Relaxed structures: In0.25Al0.1875Ga0.5625As/Al0.875Ga0.125As0.75P0.25 on GaAs(001)

Each layer is strained to the substrate's lattice, and an alloy is one quasirandom cell.

A superlattice of the two layers (Al26As41Ga15In7P7), relaxed in r2SCAN:
96
Lattice="7.9917 0 0 0 7.9917 0 0 0 34.3184" pbc="T T T"
In 4.038 0.03 0.729
Ga 4.034 3.98 0.72
Ga 7.963 4.012 0.72
In 7.954 7.978 0.758
As 1.99 4.073 2.093
As 6.013 3.989 2.209
As 2.007 7.895 2.305
As 5.987 0.011 2.433
In 1.971 2.05 3.716
Al 6.019 2.054 3.736
Ga 1.988 5.927 3.699
Al 6.006 5.939 3.714
As 3.993 5.878 5.093
As 4.086 2.103 5.182
As 0.003 5.969 5.17
As 7.902 1.999 5.279
Ga 4.004 4.012 6.645
Ga 7.983 4.009 6.643
In 4.007 7.964 6.641
Ga 7.983 7.958 6.657
As 1.996 3.996 8.043
As 5.994 4.002 8.058
As 1.911 7.987 8.171
As 6.085 7.977 8.192
Ga 1.979 2.046 9.527
Al 6.011 2.043 9.526
Ga 1.979 5.944 9.524
Ga 6.007 5.94 9.522
As 3.996 2.087 10.922
As 4.002 5.909 10.903
As 7.979 5.887 10.938
As 7.989 2.108 10.959
Ga 4.003 4.014 12.432
Ga 7.981 4.012 12.473
In 4.01 7.981 12.452
In 7.971 7.98 12.455
As 5.983 3.999 13.914
As 2.004 4.082 13.858
As 1.995 7.892 14.044
As 5.989 0.007 14.112
Al 5.989 2.048 15.421
Al 5.995 5.951 15.416
In 1.996 2.043 15.461
Ga 1.997 5.94 15.457
As 4.108 2.017 16.95
As 4.017 5.965 16.861
As 7.97 5.96 16.876
As 7.871 2.024 16.952
Ga 4.053 4.012 18.338
Al 4.057 7.969 18.289
Al 7.927 7.979 18.295
Al 7.932 4.003 18.353
As 2.003 0.006 19.64
As 2.003 3.989 19.699
P 5.986 4.006 19.723
P 5.985 7.977 19.684
Al 5.95 1.99 21.023
Al 5.988 5.999 21.021
Al 2.044 1.978 21.097
Al 2.003 6.013 21.066
P 4.019 1.985 22.438
As 7.971 1.987 22.43
As 7.977 6.008 22.446
As 4.01 6.008 22.454
Al 4.043 0.044 23.835
Al 4.002 3.953 23.796
Al 7.987 3.994 23.829
Al 7.945 0.006 23.867
As 2.006 0.011 25.218
P 5.987 0.012 25.215
As 2.006 3.989 25.228
As 5.987 3.99 25.224
Al 1.995 1.992 26.645
Al 5.996 1.952 26.591
Al 2.001 6.004 26.632
Ga 5.988 6.046 26.585
As 4.016 1.976 28.021
As 7.971 1.979 28.028
As 4.012 6.022 28.029
As 7.974 6.018 28.036
Ga 4.051 3.996 29.398
Al 7.938 3.988 29.414
Al 4.041 0.009 29.473
Al 7.949 0.014 29.483
P 5.986 0.023 30.848
As 2.006 3.99 30.764
P 5.987 3.984 30.771
As 2.009 0.017 30.86
Al 5.988 5.965 32.091
Al 2.054 2.044 32.246
Al 5.949 2.04 32.168
Al 2.007 5.961 32.199
As 4.038 5.907 33.543
As 7.955 5.909 33.521
P 4.023 2.101 33.578
As 7.976 2.087 33.556
